Relaxed crystal structures

CuGaS2 (P-42c), relaxed in r2SCAN:
{"group": "P-42c", "cell": {"a": 5.317, "c": 10.508}, "sites": [["Cu", "2e", 0, 0, 0], ["Cu", "2d", 0, 0.5, 0.25], ["Ga", "2f", 0.5, 0.5, 0], ["Ga", "2b", 0.5, 0, 0.25], ["S", "8n", 0.2482, 0.2481, 0.1247]]}

GaGe2As (Pmm2), relaxed in r2SCAN:
{"group": "Pmm2", "cell": {"a": 4.01, "b": 20.067, "c": 5.674}, "sites": [["Ga", "1a", 0, 0, 0], ["As", "1c", 0.5, 0, 0.2498], ["Ga", "2h", 0.5, 0.0998, 0.5019], ["As", "2g", 0, 0.0996, 0.7512], ["Ga", "2g", 0, 0.2015, -0.0093], ["As", "2h", 0.5, 0.1991, 0.244], ["Ge", "2h", 0.5, 0.3016, 0.4828], ["Ge", "2g", 0, 0.2987, 0.732], ["Ge", "2g", 0, 0.4001, -0.0282], ["Ge", "2h", 0.5, 0.3999, 0.2219], ["Ge", "1d", 0.5, 0.5, 0.4738], ["Ge", "1b", 0, 0.5, 0.7238]]}

GaSi2P (Pmm2), relaxed in r2SCAN:
{"group": "Pmm2", "cell": {"a": 3.85, "b": 19.263, "c": 5.45}, "sites": [["Ga", "1a", 0, 0, 0], ["P", "1c", 0.5, 0, 0.2502], ["Ga", "2h", 0.5, 0.1004, 0.5016], ["P", "2g", 0, 0.0997, 0.7513], ["Ga", "2g", 0, 0.2022, -0.0127], ["P", "2h", 0.5, 0.2004, 0.2439], ["Si", "2h", 0.5, 0.3005, 0.4686], ["Si", "2g", 0, 0.3004, 0.717], ["Si", "2g", 0, 0.4007, -0.0395], ["Si", "2h", 0.5, 0.3995, 0.2102], ["Si", "1d", 0.5, 0.5, 0.4616], ["Si", "1b", 0, 0.5, 0.7114]]}
